Relaxed point defects in Te2SeO7 (Pmn21)

Each is one defect in a periodic cell, named by the atoms that it adds and removes. Nearby atoms may have rearranged, and its site needn't be the most stable one. Unless it was free, the lattice is the bulk crystal's, which may come from another functional.

One interstitial H atom (HO56Se8Te16, atomic moments summing to 0.9 μB), loosely relaxed in r2SCAN+rVV10:
81
Lattice="8.5759 -7.3708 0 -8.5759 -7.3708 0 0 -7.3708 -9.5357" pbc="T T T"
Te -6.833 -13.55 -9.512
Te -1.758 -13.464 -9.507
Te 1.783 -13.467 -9.505
Te 6.853 -13.55 -9.513
O -4.268 -12.259 -9.229
O 4.29 -12.257 -9.23
O 0.012 -13.976 -8.899
O 0.01 -21.382 -8.741
O -4.259 -16.939 -8.645
O 4.281 -16.941 -8.644
O -1.339 -18.919 -8.429
O 1.361 -18.919 -8.426
O -1.353 -11.571 -8.351
O 1.378 -11.572 -8.35
O 6.117 -14.159 -7.851
O -2.442 -14.12 -7.864
O 2.467 -14.121 -7.862
O -6.101 -14.161 -7.849
Se 0.01 -18.685 -7.475
Se 0.012 -11.371 -7.409
Te -2.494 -15.98 -7.113
Te 2.518 -15.983 -7.113
Te -2.516 -8.628 -7.106
Te 2.539 -8.632 -7.105
O 0.01 -17.151 -6.896
O 0.012 -9.86 -6.787
O -4.265 -15.511 -6.481
O 4.287 -15.513 -6.479
O 0.01 -5.066 -6.252
O 0.011 -12.555 -6.239
O -5.67 -10.552 -5.991
O -2.934 -10.56 -5.969
O 2.957 -10.561 -5.971
O 5.694 -10.551 -5.991
O -1.819 -15.318 -5.468
O 1.845 -15.317 -5.466
O -1.856 -7.979 -5.444
O 1.881 -7.983 -5.442
Se -4.308 -10.777 -5.051
Se 4.331 -10.774 -5.053
Te -1.757 -6.089 -4.762
Te 1.781 -6.092 -4.762
Te 1.793 -13.451 -4.715
Te -1.769 -13.45 -4.717
O -4.307 -12.307 -4.464
O 4.329 -12.303 -4.463
O 0.012 -13.958 -4.077
O 0.012 -6.584 -4.149
O -4.318 -9.627 -3.855
O 4.339 -9.623 -3.857
O -1.351 -11.54 -3.609
O 1.369 -11.533 -3.609
O -1.357 -4.182 -3.621
O 1.383 -4.184 -3.621
O -2.404 -14.122 -3.063
O 2.427 -14.121 -3.061
O -2.426 -6.708 -3.09
O 2.449 -6.712 -3.09
Se 0.009 -11.147 -2.677
Se 0.013 -3.981 -2.688
O 0.004 -9.469 -2.563
H 0.007 -13.662 -2.386
Te -2.534 -8.572 -2.384
Te 2.557 -8.577 -2.383
Te -6.054 -8.66 -2.346
Te 6.077 -8.659 -2.349
O 0.013 -2.461 -2.084
O -4.305 -8.1 -1.741
O 4.327 -8.101 -1.742
O 0.007 -13.158 -1.547
O 0.013 -5.141 -1.502
O -5.623 -10.517 -1.231
O -2.892 -10.524 -1.232
O 2.916 -10.526 -1.233
O 5.647 -10.518 -1.23
O -6.757 -8.037 -0.685
O -1.843 -7.958 -0.726
O 1.867 -7.96 -0.725
O 6.778 -8.036 -0.688
Se -4.25 -10.739 -0.288
Se 4.273 -10.741 -0.288

In in place of one Te atom (InO56Se8Te15, charge -3), loosely relaxed in r2SCAN+rVV10:
80
Lattice="8.5759 -7.3708 0 -8.5759 -7.3708 0 0 -7.3708 -9.5357" pbc="T T T"
Te 6.837 -13.522 -9.481
In -6.788 -13.377 -9.497
Te 1.762 -13.415 -9.518
O 4.294 -12.21 -9.22
O -0.007 -13.954 -8.89
O -0.116 -21.406 -8.789
O -4.254 -16.895 -8.666
O 4.247 -16.176 -8.511
O -1.373 -18.929 -8.437
O 1.365 -18.843 -8.447
O -1.379 -11.564 -8.407
O 1.332 -11.579 -8.38
O -2.489 -14.166 -7.926
O 2.456 -14.053 -7.861
O 5.934 -14.007 -7.851
O -6.043 -14.025 -7.624
Se 0.003 -18.708 -7.499
Se -0.038 -11.353 -7.427
Te 2.692 -15.948 -7.256
Te -2.745 -8.522 -7.289
Te -2.478 -16.049 -7.101
Te 2.56 -8.435 -7.087
O -0.064 -17.192 -6.895
O 0.006 -9.848 -6.825
O -4.195 -15.534 -6.406
O -0.05 -12.54 -6.265
O 0.031 -5.103 -6.296
O 4.265 -15.433 -6.202
O -2.904 -10.642 -6.052
O -5.603 -10.614 -6.028
O 2.972 -10.598 -6.021
O 5.707 -10.55 -5.981
O -1.707 -15.376 -5.501
O 1.8 -15.319 -5.545
O -1.826 -7.919 -5.548
O 1.951 -7.991 -5.321
Se -4.242 -10.853 -5.1
Se 4.306 -10.811 -5.078
Te 1.833 -13.544 -4.843
Te -1.764 -6.164 -4.821
Te 1.8 -6.103 -4.669
Te -1.708 -13.587 -4.599
O 4.359 -12.362 -4.551
O -4.27 -12.385 -4.491
O 0.099 -13.986 -4.065
O 0.002 -6.583 -4.118
O -4.217 -9.753 -3.853
O 4.295 -9.718 -3.83
O 1.418 -11.486 -3.659
O 1.335 -4.123 -3.579
O -1.403 -4.119 -3.543
O -1.303 -11.681 -3.417
O 2.587 -14.114 -3.195
O -2.443 -6.779 -3.142
O -2.289 -14.343 -2.986
O 2.392 -6.685 -2.982
Se 0.139 -11.377 -2.622
Se -0.03 -3.94 -2.645
Te -2.483 -8.65 -2.44
Te -6.033 -8.569 -2.39
Te 2.475 -8.662 -2.279
Te 5.968 -8.863 -2.133
O 0.032 -9.854 -2.018
O -0.008 -2.449 -1.962
O -4.219 -8.166 -1.797
O 4.242 -8.101 -1.757
O -0.02 -5.144 -1.484
O 0.289 -12.528 -1.426
O -5.634 -10.516 -1.238
O -2.889 -10.518 -1.233
O 2.753 -10.375 -1.171
O 5.408 -10.653 -1.069
O -1.759 -7.969 -0.798
O -6.653 -7.9 -0.8
O 1.789 -7.934 -0.659
O -4.857 -5.304 -0.581
O 6.609 -8.111 -0.521
Se -4.268 -10.698 -0.302
Se 3.991 -11.033 -0.147
Te -1.766 -6.14 -0.013

In in place of one Te atom (InO56Se8Te15, charge -1), loosely relaxed in r2SCAN+rVV10:
80
Lattice="8.5759 -7.3708 0 -8.5759 -7.3708 0 0 -7.3708 -9.5357" pbc="T T T"
Te 1.769 -13.472 -9.491
Te 6.808 -13.546 -9.477
O -4.737 -12.452 -9.504
In -6.815 -13.298 -9.347
O 4.284 -12.216 -9.219
O -0.009 -13.977 -8.884
O 8.424 -14.024 -8.748
O 4.166 -17.204 -8.636
O -4.243 -16.899 -8.642
O -1.415 -18.878 -8.382
O 1.325 -18.763 -8.418
O -1.383 -11.586 -8.423
O 1.348 -11.576 -8.356
O -2.491 -14.156 -7.93
O 2.427 -14.175 -7.859
O 5.892 -14.13 -7.899
Se -0.042 -18.648 -7.469
O -6.144 -14.005 -7.491
Se -0.04 -11.351 -7.454
Te -2.548 -8.606 -7.174
Te 2.478 -16.059 -7.108
Te -2.495 -16.016 -7.12
Te 2.543 -8.451 -7.079
O -0.065 -9.826 -6.872
O -0.045 -17.13 -6.843
O 4.255 -15.586 -6.514
O -4.214 -15.512 -6.427
O -0.044 -12.502 -6.251
O 0.011 -5.047 -6.267
O -5.649 -10.577 -5.98
O -2.896 -10.566 -6.008
O 2.964 -10.58 -6.018
O 5.709 -10.534 -5.965
O 1.851 -15.375 -5.459
O -1.742 -15.326 -5.509
O -1.838 -7.958 -5.548
O 1.96 -8.019 -5.293
Se -4.257 -10.774 -5.065
Se 4.306 -10.778 -5.079
Te 1.827 -13.475 -4.787
Te -1.749 -6.084 -4.773
Te 1.803 -6.094 -4.764
Te -1.703 -13.512 -4.696
O -4.264 -12.3 -4.47
O 4.347 -12.316 -4.504
O 0.02 -6.599 -4.177
O 0.077 -13.986 -4.105
O 4.285 -9.652 -3.855
O -4.248 -9.619 -3.879
O 1.411 -11.559 -3.691
O -1.373 -4.206 -3.59
O 1.361 -4.147 -3.611
O -1.3 -11.69 -3.42
O 2.571 -14.054 -3.152
O -2.371 -14.235 -3.064
O -2.405 -6.788 -3.146
O 2.453 -6.655 -3.054
Se 0.005 -3.982 -2.667
Se 0.139 -11.409 -2.617
Te -2.474 -8.666 -2.401
Te 2.476 -8.55 -2.418
Te 6.025 -8.703 -2.325
Te -6.023 -8.508 -2.298
O 0.085 -9.873 -2.06
O -0.039 -2.478 -2.026
O -4.194 -8.106 -1.768
O 4.256 -8.159 -1.743
O 0.016 -5.172 -1.499
O 0.309 -12.548 -1.414
O 2.753 -10.493 -1.325
O 5.488 -10.73 -1.242
O -5.644 -10.468 -1.208
O -2.911 -10.515 -1.24
O -1.728 -7.996 -0.779
O 6.64 -8.08 -0.651
O 1.81 -7.946 -0.744
O -6.566 -7.778 -0.701
Se 4.073 -10.862 -0.387
Se -4.277 -10.697 -0.282
Te -1.76 -6.151 -0.024

In in place of one Te atom (InO56Se8Te15, charge -2, atomic moments summing to 0.8 μB), loosely relaxed in r2SCAN+rVV10:
80
Lattice="8.5759 -7.3708 0 -8.5759 -7.3708 0 0 -7.3708 -9.5357" pbc="T T T"
Te 6.815 -13.532 -9.479
Te 1.774 -13.446 -9.518
In -6.803 -13.343 -9.422
O 4.29 -12.209 -9.211
O 0.003 -13.96 -8.879
O -0.141 -21.386 -8.754
O -4.254 -16.889 -8.661
O 4.198 -16.564 -8.587
O -1.403 -18.914 -8.408
O 1.343 -18.806 -8.414
O -1.364 -11.577 -8.398
O 1.359 -11.585 -8.357
O -2.475 -14.158 -7.908
O 2.498 -14.136 -7.904
O 5.875 -14.087 -7.898
O -6.101 -14.024 -7.556
Se -0.031 -18.684 -7.478
Se -0.017 -11.36 -7.427
Te 2.565 -16.024 -7.205
Te -2.637 -8.582 -7.232
Te -2.484 -16.038 -7.104
Te 2.551 -8.454 -7.085
O -0.082 -17.169 -6.863
O -0.008 -9.85 -6.826
O -4.207 -15.53 -6.412
O 4.252 -15.496 -6.371
O -0.026 -12.536 -6.251
O 0.004 -5.078 -6.274
O -2.914 -10.59 -6.061
O -5.622 -10.592 -6.025
O 2.969 -10.599 -6.008
O 5.706 -10.55 -5.972
O -1.856 -7.947 -5.552
O -1.722 -15.365 -5.494
O 1.835 -15.335 -5.515
O 1.947 -8.017 -5.311
Se -4.251 -10.823 -5.096
Se 4.309 -10.802 -5.07
Te 1.845 -13.519 -4.81
Te -1.771 -6.14 -4.797
Te 1.785 -6.108 -4.734
Te -1.689 -13.559 -4.644
O -4.261 -12.36 -4.522
O 4.363 -12.346 -4.516
O 0 -6.608 -4.155
O 0.103 -13.993 -4.078
O -4.229 -9.712 -3.872
O 4.295 -9.694 -3.835
O 1.431 -11.527 -3.653
O -1.399 -4.18 -3.56
O 1.338 -4.144 -3.61
O -1.289 -11.686 -3.433
O 2.588 -14.089 -3.164
O -2.426 -6.788 -3.136
O -2.31 -14.294 -3.019
O 2.42 -6.672 -3.039
Se -0.018 -3.968 -2.663
Se 0.142 -11.387 -2.618
Te -2.476 -8.661 -2.403
Te -6.034 -8.551 -2.351
Te 2.485 -8.599 -2.355
Te 5.996 -8.78 -2.216
O 0.052 -9.855 -2.047
O -0.024 -2.465 -2.01
O -4.214 -8.147 -1.779
O 4.251 -8.088 -1.765
O 0.002 -5.156 -1.49
O 0.286 -12.527 -1.412
O -5.636 -10.503 -1.229
O -2.897 -10.518 -1.231
O 2.765 -10.369 -1.193
O 5.44 -10.625 -1.076
O -1.751 -7.981 -0.772
O -6.638 -7.857 -0.76
O 1.763 -7.92 -0.738
O 6.642 -8.09 -0.586
Se -4.273 -10.697 -0.29
O -4.804 -5.218 -0.34
Se 4.027 -10.875 -0.169
Te -1.757 -6.138 0.001

Ge in place of one Se atom (GeO56Se7Te16, charge -2), loosely relaxed in r2SCAN+rVV10:
80
Lattice="8.5759 -7.3708 0 -8.5759 -7.3708 0 0 -7.3708 -9.5357" pbc="T T T"
Te -1.738 -13.555 -9.464
Te 1.803 -13.514 -9.532
Te 6.784 -13.315 -9.437
Te -6.839 -13.25 -9.349
O 4.282 -12.372 -9.328
O -4.311 -12.28 -9.168
O -0.025 -21.282 -8.862
O 0.05 -14.017 -8.901
O -4.246 -17.091 -8.655
O 4.238 -16.959 -8.665
O -1.543 -19.046 -8.385
O -1.334 -11.604 -8.4
O 1.399 -11.608 -8.391
O 1.373 -18.972 -8.31
O 2.475 -14.191 -7.892
O -2.267 -14.23 -7.788
O 6.062 -14.101 -7.845
O -6.127 -14.032 -7.754
Se 0.029 -11.372 -7.461
Ge -0.119 -18.747 -7.358
Te -2.53 -8.594 -7.191
Te 2.601 -8.565 -7.166
Te -2.328 -16.181 -7.06
Te 2.488 -16.054 -7.104
O 0.023 -9.841 -6.9
O -0.264 -17.073 -6.846
O -4.234 -15.545 -6.515
O 4.275 -15.539 -6.516
O 0.02 -12.514 -6.26
O -0.063 -5.284 -6.097
O -5.634 -10.567 -6.001
O -2.901 -10.53 -6.032
O 2.919 -10.55 -6.044
O 5.671 -10.633 -5.933
O -1.783 -7.968 -5.56
O 1.862 -15.369 -5.451
O 1.808 -7.989 -5.518
O -1.839 -15.434 -5.385
Se 4.244 -10.774 -5.06
Se -4.248 -10.748 -5.069
Te -1.702 -6.09 -4.824
Te 1.686 -6.113 -4.834
Te -1.767 -13.538 -4.735
Te 1.791 -13.491 -4.716
O -4.232 -12.267 -4.472
O 4.2 -12.289 -4.448
O 0.013 -13.99 -4.106
O -0.007 -6.665 -4.051
O -4.28 -9.578 -3.901
O 4.266 -9.606 -3.89
O -1.359 -11.57 -3.678
O 1.371 -11.554 -3.652
O -1.367 -4.209 -3.585
O 1.354 -4.198 -3.611
O 2.454 -6.77 -3.159
O -2.419 -14.13 -3.064
O 2.449 -14.099 -3.056
O -2.447 -6.784 -3.14
Se -0.006 -11.306 -2.736
Se 0.004 -3.999 -2.659
Te -2.515 -8.594 -2.407
Te 2.524 -8.592 -2.431
Te 6.085 -8.632 -2.275
O -0.006 -9.748 -2.236
Te -6.079 -8.59 -2.234
O -0.005 -2.485 -2.035
O -4.26 -8.134 -1.706
O 4.274 -8.138 -1.745
O -0.007 -12.377 -1.481
O 0.011 -5.164 -1.475
O -2.935 -10.616 -1.308
O -5.661 -10.579 -1.242
O 2.902 -10.595 -1.245
O 5.627 -10.591 -1.213
O 1.824 -7.991 -0.767
O -1.793 -8.019 -0.734
O 6.706 -8.02 -0.641
O -6.674 -7.95 -0.602
Se -4.271 -10.82 -0.341
Se 4.249 -10.778 -0.292

Ge in place of one Se atom (GeO56Se7Te16), loosely relaxed in r2SCAN+rVV10:
80
Lattice="8.5759 -7.3708 0 -8.5759 -7.3708 0 0 -7.3708 -9.5357" pbc="T T T"
Te 1.835 -13.513 -9.505
Te 6.741 -13.45 -9.517
Te 1.683 -20.486 -9.329
O -4.351 -12.27 -9.122
O 4.373 -12.25 -9.116
O -0.046 -21.246 -8.854
O 0.088 -14.057 -8.86
O 4.267 -16.941 -8.674
O -1.704 -19.14 -8.494
O -3.713 -16.897 -8.502
O 1.381 -11.669 -8.39
O 1.205 -18.796 -8.328
O -1.361 -11.717 -8.33
O -2.271 -14.569 -7.918
O 2.559 -14.206 -7.901
O 6.05 -14.192 -7.895
O -6.24 -13.896 -7.67
Ge -0.345 -18.708 -7.483
Se 0.021 -11.422 -7.442
O -0.828 -16.937 -7.314
Te 2.569 -16.085 -7.154
Te -2.501 -8.659 -7.183
Te 2.49 -8.422 -7.19
Te -2.544 -16.176 -6.961
O 0.047 -9.866 -6.936
O 4.302 -15.576 -6.487
O -4.294 -15.467 -6.485
O 0.041 -12.532 -6.208
O 2.868 -10.517 -6.155
O 5.603 -10.541 -6.077
O -0.164 -4.995 -6.056
O -5.619 -10.591 -6.008
O -2.882 -10.542 -5.937
O -1.751 -7.936 -5.59
O 1.79 -15.454 -5.53
O 1.793 -7.952 -5.508
O -1.907 -15.491 -5.345
Se 4.141 -10.755 -5.135
Se -4.265 -10.767 -5.03
Te -1.724 -6.033 -4.907
Te 1.783 -13.605 -4.764
Te 1.691 -6.04 -4.753
Te -1.755 -13.537 -4.675
O 4.243 -12.289 -4.622
O -4.27 -12.292 -4.435
O 0.023 -14.072 -4.108
O -0.041 -6.601 -4.112
O 4.237 -9.627 -3.952
O -4.328 -9.609 -3.842
O -1.33 -11.648 -3.678
O 1.414 -11.644 -3.673
O -1.4 -4.193 -3.58
O 1.351 -4.246 -3.464
O -2.485 -6.747 -3.233
O 2.506 -14.19 -3.11
O 2.422 -6.765 -3.131
O -2.369 -14.163 -3.009
Se 0.05 -11.357 -2.76
Te -2.463 -8.553 -2.558
Se -0.066 -4.045 -2.596
Te 2.524 -8.611 -2.402
O 0.035 -9.785 -2.318
Te 6.1 -8.694 -2.278
Te -5.972 -8.548 -2.108
O -0.045 -2.569 -1.91
O 4.294 -8.161 -1.763
O -4.13 -8.09 -1.689
O 0.012 -12.406 -1.482
O -0.09 -5.28 -1.455
O -2.812 -10.616 -1.31
O 2.895 -10.588 -1.225
O 5.621 -10.639 -1.22
O -1.558 -7.994 -0.96
O -5.48 -10.301 -0.764
O 1.844 -7.992 -0.747
O 6.753 -8.132 -0.637
O -6.539 -7.772 -0.523
Se 4.251 -10.79 -0.282
Se -3.993 -10.744 -0.178
Te -1.656 -6.29 -0.009

Ge in place of one Se atom (GeO56Se7Te16, charge -1, atomic moments summing to 0.9 μB), loosely relaxed in r2SCAN+rVV10:
80
Lattice="8.5759 -7.3708 0 -8.5759 -7.3708 0 0 -7.3708 -9.5357" pbc="T T T"
Te -1.693 -13.606 -9.505
Te 6.758 -13.366 -9.476
Te -6.854 -13.211 -9.351
O 4.321 -12.317 -9.254
O -4.326 -12.28 -9.164
O -0.034 -21.255 -8.858
O 0.079 -14.034 -8.892
O 4.239 -16.956 -8.665
O -4.086 -17.009 -8.611
O -1.619 -19.071 -8.439
O -1.341 -11.664 -8.373
O 1.399 -11.632 -8.389
O 1.315 -18.905 -8.318
O 2.533 -14.195 -7.917
O 6.065 -14.131 -7.864
O -2.261 -14.36 -7.841
O -6.161 -13.995 -7.735
Se 0.031 -11.399 -7.456
Ge -0.21 -18.758 -7.424
Te -2.508 -8.617 -7.194
Te 2.568 -8.524 -7.18
Te 2.535 -16.052 -7.137
O -0.486 -17.03 -6.996
Te -2.403 -16.184 -6.989
O 0.031 -9.857 -6.918
O -4.245 -15.523 -6.497
O 4.293 -15.549 -6.511
O 0.031 -12.53 -6.242
O 2.908 -10.543 -6.081
O -0.093 -5.181 -6.084
O -5.628 -10.565 -6.005
O 5.655 -10.598 -5.986
O -2.894 -10.539 -6.02
O -1.767 -7.969 -5.571
O 1.833 -15.388 -5.497
O 1.824 -7.978 -5.521
O -1.865 -15.446 -5.348
Se -4.248 -10.753 -5.066
Se 4.214 -10.769 -5.084
Te -1.705 -6.085 -4.844
Te 1.696 -6.082 -4.811
Te -1.758 -13.521 -4.692
Te 1.789 -13.523 -4.742
O -4.24 -12.275 -4.47
O 4.233 -12.29 -4.508
O 0.024 -14.014 -4.104
O -0.006 -6.652 -4.08
O -4.281 -9.589 -3.89
O 4.268 -9.614 -3.913
O -1.348 -11.591 -3.674
O 1.387 -11.579 -3.671
O -1.371 -4.208 -3.585
O 1.362 -4.221 -3.566
O -2.441 -6.782 -3.164
O 2.459 -6.76 -3.16
O 2.479 -14.121 -3.085
O -2.388 -14.133 -3.025
Se 0.021 -11.323 -2.744
Se -0.011 -4.018 -2.64
Te -2.491 -8.599 -2.456
Te 2.53 -8.592 -2.434
O 0.016 -9.764 -2.256
Te 6.094 -8.656 -2.269
Te -6.042 -8.569 -2.21
O -0.007 -2.514 -2
O 4.285 -8.144 -1.753
O -4.214 -8.122 -1.709
O 0.008 -12.394 -1.49
O -0.013 -5.205 -1.468
O -2.894 -10.606 -1.313
O 2.905 -10.588 -1.251
O 5.63 -10.597 -1.205
O -5.615 -10.5 -1.107
O -1.707 -8.031 -0.803
O 1.832 -7.985 -0.776
O 6.724 -8.064 -0.629
O -6.632 -7.886 -0.588
Se -4.188 -10.78 -0.291
Se 4.247 -10.782 -0.291
Te 1.827 -6.138 -0.002

Ga in place of one Te atom (GaO56Se8Te15, charge -3), loosely relaxed in r2SCAN+rVV10:
80
Lattice="8.5759 -7.3708 0 -8.5759 -7.3708 0 0 -7.3708 -9.5357" pbc="T T T"
Te 6.907 -13.57 -9.512
Te 1.773 -13.392 -9.528
Ga -6.841 -13.438 -9.387
O 4.312 -12.209 -9.251
O 0.001 -13.921 -8.888
O -0.023 -21.429 -8.828
O -4.233 -16.9 -8.644
O -1.352 -18.988 -8.495
O 1.382 -19.002 -8.505
O 4.285 -16.204 -8.501
O -1.367 -11.54 -8.418
O 1.345 -11.577 -8.349
O -2.495 -14.132 -7.96
O 2.488 -14.053 -7.892
O 6.018 -14.024 -7.868
O -6.059 -14.01 -7.737
Se 0.027 -18.762 -7.561
Se -0.038 -11.345 -7.416
Te 2.721 -15.943 -7.267
Te -2.724 -8.535 -7.286
Te -2.475 -16.011 -7.145
Te 2.565 -8.407 -7.139
O 0.001 -17.224 -7.027
O 0.01 -9.842 -6.812
O -4.193 -15.48 -6.453
O -0.079 -12.535 -6.256
O 0.027 -5.111 -6.317
O 4.287 -15.406 -6.213
O -5.584 -10.588 -6.025
O -2.882 -10.618 -5.987
O 2.974 -10.549 -6.037
O 5.713 -10.507 -6.019
O -1.668 -15.364 -5.554
O 1.807 -15.3 -5.585
O -1.806 -7.906 -5.537
O 1.964 -7.927 -5.382
Se -4.241 -10.815 -5.064
Se 4.317 -10.771 -5.109
Te 1.843 -13.522 -4.884
Te -1.748 -6.154 -4.822
Te 1.817 -6.055 -4.682
Te -1.684 -13.627 -4.552
O 4.371 -12.323 -4.588
O -4.285 -12.342 -4.447
O 0.138 -14.014 -4.069
O 0.026 -6.551 -4.117
O 4.311 -9.678 -3.857
O -4.246 -9.7 -3.829
O 1.401 -11.511 -3.674
O 1.351 -4.082 -3.583
O -1.389 -4.086 -3.537
O 2.672 -14.077 -3.268
O -1.296 -11.791 -3.319
O -2.428 -6.757 -3.139
O -2.228 -14.48 -2.972
O 2.435 -6.652 -3.012
Se 0.169 -11.436 -2.573
Se -0.012 -3.908 -2.644
Te -2.477 -8.629 -2.435
Te 2.454 -8.638 -2.307
Te -6.022 -8.448 -2.347
Te 5.934 -8.949 -2.077
O 0.016 -9.902 -2.008
O -0.003 -2.428 -1.942
O -4.197 -8.112 -1.76
O 4.229 -8.123 -1.741
O 0.001 -5.124 -1.491
O 0.379 -12.582 -1.388
O -5.652 -10.451 -1.191
O -2.895 -10.488 -1.239
O 2.66 -10.344 -1.225
O 5.262 -10.788 -1.035
O -1.717 -7.948 -0.81
O -6.632 -7.716 -0.779
O 1.762 -7.898 -0.697
O -5.17 -5.335 -0.581
O 6.611 -8.179 -0.482
Se -4.268 -10.685 -0.302
Se 3.803 -11.09 -0.151
Te -1.746 -6.109 -0.036

Ga in place of one Te atom (GaO56Se8Te15, charge -1), loosely relaxed in r2SCAN+rVV10:
80
Lattice="8.5759 -7.3708 0 -8.5759 -7.3708 0 0 -7.3708 -9.5357" pbc="T T T"
Te 6.89 -13.569 -9.487
Te 1.764 -13.445 -9.508
Ga -6.853 -13.365 -9.211
O 4.291 -12.211 -9.243
O -0.011 -13.946 -8.888
O -0.04 -21.398 -8.783
O 4.117 -17.358 -8.616
O -4.208 -16.898 -8.618
O 1.359 -18.932 -8.473
O -1.385 -18.927 -8.429
O -1.392 -11.571 -8.429
O 1.34 -11.565 -8.339
O -2.508 -14.135 -7.964
O 2.436 -14.151 -7.886
O 6.027 -14.124 -7.873
O -6.144 -13.979 -7.57
Se 0 -18.707 -7.527
Se -0.057 -11.345 -7.45
Te -2.53 -8.62 -7.163
Te -2.482 -15.986 -7.144
Te 2.485 -16.043 -7.147
Te 2.56 -8.421 -7.11
O 0.038 -17.165 -6.972
O -0.085 -9.817 -6.869
O 4.263 -15.556 -6.567
O -4.202 -15.468 -6.451
O 0.017 -5.051 -6.277
O -0.069 -12.493 -6.242
O -5.661 -10.537 -5.971
O -2.906 -10.528 -5.958
O 2.977 -10.539 -6.032
O 5.724 -10.49 -5.989
O -1.701 -15.31 -5.54
O 1.843 -15.346 -5.511
O -1.838 -7.971 -5.531
O 1.972 -7.975 -5.335
Se 4.323 -10.742 -5.099
Se -4.284 -10.721 -5.032
Te 1.839 -13.446 -4.823
Te -1.738 -6.087 -4.781
Te 1.816 -6.067 -4.755
Te -1.678 -13.531 -4.644
O 4.369 -12.286 -4.545
O -4.291 -12.237 -4.418
O 0.034 -6.584 -4.175
O 0.117 -13.997 -4.103
O 4.3 -9.623 -3.867
O -4.291 -9.543 -3.866
O 1.408 -11.56 -3.71
O -1.365 -4.188 -3.605
O 1.368 -4.121 -3.605
O -1.284 -11.765 -3.343
O 2.663 -14.019 -3.227
O -2.396 -6.775 -3.151
O 2.476 -6.639 -3.062
O -2.315 -14.325 -3.031
Se 0.005 -3.96 -2.672
Se 0.177 -11.445 -2.578
Te -2.471 -8.658 -2.406
Te 2.469 -8.549 -2.414
Te 6.007 -8.765 -2.262
Te -6.012 -8.375 -2.243
O 0.077 -9.899 -2.051
O -0.057 -2.46 -2.023
O 4.246 -8.17 -1.712
O -4.168 -8.058 -1.731
O 0.011 -5.154 -1.507
O 0.399 -12.58 -1.387
O -2.926 -10.493 -1.255
O 2.679 -10.446 -1.344
O 5.377 -10.872 -1.244
O -5.665 -10.393 -1.149
O -1.69 -7.983 -0.801
O 1.786 -7.917 -0.759
O -6.514 -7.572 -0.665
O 6.641 -8.132 -0.594
Se 3.951 -10.962 -0.402
Se -4.278 -10.681 -0.276
O -4.975 -5.182 -0.074
Te -1.758 -6.139 -0.049

Ga in place of one Te atom (GaO56Se8Te15, charge -2, atomic moments summing to 0.8 μB), loosely relaxed in r2SCAN+rVV10:
80
Lattice="8.5759 -7.3708 0 -8.5759 -7.3708 0 0 -7.3708 -9.5357" pbc="T T T"
Te 6.907 -13.572 -9.508
Te 1.769 -13.412 -9.535
Ga -6.831 -13.391 -9.295
O 4.304 -12.216 -9.253
O -0.001 -13.924 -8.881
O -0.023 -21.404 -8.803
O -4.216 -16.904 -8.636
O 4.171 -16.63 -8.622
O -1.367 -18.971 -8.459
O 1.377 -18.955 -8.456
O -1.376 -11.561 -8.408
O 1.349 -11.577 -8.342
O -2.495 -14.141 -7.953
O 2.509 -14.118 -7.934
O 5.995 -14.09 -7.902
O -6.107 -13.998 -7.64
Se 0.006 -18.747 -7.525
Se -0.036 -11.348 -7.425
Te 2.576 -16.004 -7.233
Te -2.612 -8.591 -7.237
Te -2.477 -16.008 -7.131
Te 2.559 -8.423 -7.128
O -0.014 -17.221 -6.953
O -0.026 -9.831 -6.841
O -4.202 -15.484 -6.447
O 4.27 -15.463 -6.424
O 0.009 -5.116 -6.296
O -0.059 -12.513 -6.239
O -5.613 -10.56 -6.033
O -2.903 -10.551 -6.01
O 2.971 -10.556 -6.036
O 5.711 -10.507 -6
O 1.851 -15.31 -5.552
O -1.825 -7.953 -5.572
O -1.686 -15.349 -5.533
O 1.953 -7.974 -5.363
Se -4.262 -10.763 -5.068
Se 4.313 -10.768 -5.102
Te 1.863 -13.491 -4.845
Te -1.757 -6.137 -4.824
Te 1.796 -6.086 -4.733
Te -1.66 -13.589 -4.584
O 4.368 -12.32 -4.575
O -4.276 -12.282 -4.454
O 0.009 -6.591 -4.156
O 0.149 -14.013 -4.08
O 4.295 -9.675 -3.855
O -4.265 -9.611 -3.875
O 1.434 -11.539 -3.663
O -1.398 -4.168 -3.578
O 1.338 -4.114 -3.612
O -1.266 -11.778 -3.337
O 2.683 -14.05 -3.234
O -2.435 -6.788 -3.175
O 2.438 -6.657 -3.052
O -2.232 -14.412 -2.982
Se -0.022 -3.948 -2.673
Se 0.189 -11.439 -2.565
Te -2.468 -8.648 -2.415
Te 2.47 -8.598 -2.348
Te -6.019 -8.42 -2.292
Te 5.967 -8.863 -2.151
O 0.054 -9.898 -2.024
O -0.054 -2.455 -2.001
O -4.181 -8.101 -1.741
O 4.241 -8.097 -1.75
O -0.004 -5.147 -1.506
O 0.388 -12.578 -1.373
O -2.906 -10.497 -1.251
O -5.652 -10.428 -1.177
O 2.678 -10.323 -1.193
O 5.314 -10.752 -1.043
O -1.696 -7.958 -0.811
O 1.736 -7.882 -0.753
O -6.582 -7.659 -0.716
O 6.64 -8.159 -0.534
O -5.092 -5.252 -0.372
Se -4.268 -10.689 -0.291
Se 3.881 -10.927 -0.146
Te -1.753 -6.119 -0.032
